Relaxed structures: R-3m Sb(01-15) on R32 Ni3Se2(01-12)

4 cells of Sb(01-15) on 5 of Ni3Se2(01-12), with [1-321] along [2-201]; the film is strained by +3.2% and −4.4% in the plane and +0.8% along its normal. The learned potential PET-MAD placed the film on the substrate, for up to three pairs of terminations. DFT then relaxed up to 6 Å on each side of the interface, with the rest of the substrate held and the rest of the film rigid, and the same atoms of each slab alone.

The interface (Ni60Sb48Se40), relaxed in r2SCAN+rVV10:
148
Lattice="4.1899 5.9595 0 -12.5698 11.9191 0 0 0 36" pbc="T T F"
Se 0.767 2.922 6.544
Se -7.613 8.882 6.544
Se -3.423 8.882 6.544
Se 0.767 8.882 6.544
Se -7.613 14.841 6.544
Ni -1.334 3.388 7.369
Ni -9.714 9.347 7.369
Ni -5.524 9.347 7.369
Ni -1.334 9.347 7.369
Ni -9.714 15.307 7.369
Ni -0.005 1.53 8.217
Ni -4.195 7.489 8.217
Ni -0.005 7.489 8.217
Ni -8.385 13.449 8.217
Ni -4.195 13.449 8.217
Ni -3.338 3.779 8.771
Ni 0.852 3.779 8.771
Ni -7.528 9.738 8.771
Ni -3.338 9.738 8.771
Ni -7.528 15.698 8.771
Se -3.179 5.951 9.461
Se 1.01 5.951 9.461
Se -11.559 11.91 9.461
Se -7.369 11.91 9.461
Se -3.18 11.91 9.461
Se -1.243 2.995 9.613
Se -5.433 8.954 9.613
Se -1.243 8.954 9.613
Se -9.623 14.914 9.613
Se -5.433 14.914 9.613
Ni -5.314 6.709 10.28
Ni -1.125 6.71 10.28
Ni 3.065 6.71 10.28
Ni -9.504 12.669 10.28
Ni -5.315 12.669 10.28
Ni -4.286 4.492 10.999
Ni -0.096 4.492 10.999
Ni -8.476 10.452 10.999
Ni -4.286 10.452 10.999
Ni -8.476 16.412 10.999
Ni -3.229 6.695 11.727
Ni 0.961 6.695 11.727
Ni -11.609 12.655 11.727
Ni -7.419 12.655 11.727
Ni -3.229 12.655 11.727
Se 1.01 2.98 12.43
Se -7.37 8.939 12.43
Se -3.18 8.939 12.43
Se 1.01 8.939 12.43
Se -7.37 14.899 12.43
Se -5.345 5.96 12.531
Se -1.155 5.96 12.531
Se 3.035 5.96 12.531
Se -9.535 11.919 12.531
Se -5.345 11.919 12.531
Ni -1.106 3.72 13.194
Ni -5.283 9.658 13.241
Ni -1.086 9.663 13.211
Ni -9.464 15.63 13.216
Ni -9.483 9.675 13.27
Ni -0.03 1.503 13.916
Ni -0.035 7.458 13.946
Ni -8.412 13.427 13.939
Ni -4.216 7.449 13.975
Ni -4.252 13.454 13.971
Ni 0.959 3.738 14.64
Ni -3.2 9.641 14.684
Ni -7.423 9.7 14.718
Ni -7.429 15.611 14.729
Ni -3.251 3.696 14.757
Se -11.532 11.869 15.333
Se -3.151 11.878 15.331
Se -1.142 2.972 15.381
Se 1.051 5.942 15.375
Se -3.085 5.977 15.372
Se -1.162 8.829 15.43
Se -7.3 11.958 15.39
Se -9.577 14.863 15.438
Se -5.401 8.822 15.452
Se -5.31 14.929 15.579
Ni 3.192 6.757 16.114
Ni -9.438 12.665 16.123
Ni -5.246 6.559 16.192
Ni -5.176 12.655 16.192
Ni -1.004 6.736 16.386
Ni -0.135 4.454 16.849
Ni -4.248 10.185 16.832
Ni -8.788 16.391 16.896
Ni -8.438 10.57 16.968
Ni 0.17 9.172 17.252
Ni -11.506 12.35 17.632
Ni 1.502 6.059 17.691
Ni -3.22 6.16 17.686
Ni -3.069 12.157 17.693
Ni -7.185 12.73 17.706
Se -5.298 5.034 17.96
Se -2.033 4.143 18.164
Se -5.242 11.599 18.269
Se -0.897 1.317 18.386
Se -9.341 12.248 18.379
Sb 1.866 3.758 18.503
Sb -4.019 8.392 18.604
Sb -0.134 7.309 18.929
Sb -8.107 9.425 19.167
Sb -8.059 16.623 19.39
Sb -6.496 14.212 19.776
Sb -6.438 7.268 19.86
Sb -2.406 6.053 20.101
Sb -0.634 2.835 21.195
Sb -0.712 10.368 21.178
Sb -4.986 11.787 21.236
Sb -9.237 13.225 21.29
Sb -3.414 9.251 21.401
Sb 0.829 7.929 21.683
Sb -7.709 10.77 21.747
Sb -11.883 12.268 21.977
Sb -6.118 8.061 23.096
Sb -6.165 15.365 23.07
Sb 2.208 5.016 23.165
Sb -1.922 6.534 23.207
Sb -0.449 4.094 23.841
Sb -4.631 5.622 23.784
Sb -4.577 13.042 23.832
Sb -8.845 14.543 23.845
Sb 1.019 8.699 25.136
Sb -3.171 10.189 25.136
Sb -7.361 11.679 25.136
Sb -11.551 13.169 25.136
Sb 2.555 6.32 25.929
Sb -1.635 7.81 25.929
Sb -5.825 9.3 25.929
Sb -10.015 10.79 25.929
Sb -0.161 4.88 26.949
Sb -4.351 6.37 26.949
Sb -4.351 13.819 26.949
Sb -8.541 15.309 26.949
Sb 1.375 2.511 27.694
Sb -2.815 4.001 27.694
Sb -2.815 11.45 27.694
Sb -7.005 12.94 27.694
Sb 2.803 6.983 28.82
Sb -1.387 8.473 28.82
Sb -5.577 9.962 28.82
Sb -9.767 11.452 28.82
Sb 0.128 6.079 29.523
Sb -4.062 7.569 29.523
Sb -8.252 9.058 29.523
Sb -8.252 16.508 29.523

The strained slab of R-3m Sb(01-15) alone (Sb48), relaxed in r2SCAN+rVV10:
48
Lattice="4.1899 5.9595 0 -12.5698 11.9191 0 0 0 24" pbc="T T F"
Sb 0.471 6.613 6.892
Sb -3.717 8.104 6.892
Sb -7.906 9.592 6.894
Sb -7.908 17.041 6.894
Sb 1.989 4.24 7.638
Sb -2.201 5.729 7.638
Sb -6.389 7.218 7.638
Sb -6.389 14.668 7.638
Sb -0.773 2.724 8.719
Sb -0.772 10.172 8.718
Sb -4.962 11.663 8.719
Sb -9.152 13.153 8.719
Sb 0.775 7.825 9.466
Sb -3.414 9.316 9.466
Sb -7.604 10.806 9.467
Sb -11.794 12.296 9.468
Sb 2.231 4.926 10.492
Sb -1.959 6.415 10.492
Sb -6.149 7.906 10.492
Sb -6.149 15.355 10.492
Sb -0.439 4.021 11.247
Sb -4.629 5.51 11.246
Sb -4.628 12.96 11.247
Sb -8.818 14.45 11.247
Sb 0.994 8.727 12.693
Sb -3.196 10.216 12.693
Sb -7.386 11.706 12.693
Sb -11.576 13.196 12.693
Sb 2.53 6.347 13.487
Sb -1.66 7.837 13.487
Sb -5.85 9.327 13.487
Sb -10.04 10.817 13.487
Sb -0.186 4.907 14.506
Sb -4.376 6.397 14.506
Sb -4.376 13.847 14.506
Sb -8.566 15.337 14.506
Sb 1.35 2.538 15.251
Sb -2.84 4.028 15.251
Sb -2.84 11.477 15.251
Sb -7.03 12.967 15.251
Sb 2.777 7.01 16.377
Sb -1.413 8.5 16.377
Sb -5.602 9.99 16.377
Sb -9.793 11.48 16.377
Sb 0.102 6.106 17.08
Sb -4.088 7.596 17.08
Sb -8.278 9.086 17.08
Sb -8.278 16.535 17.08
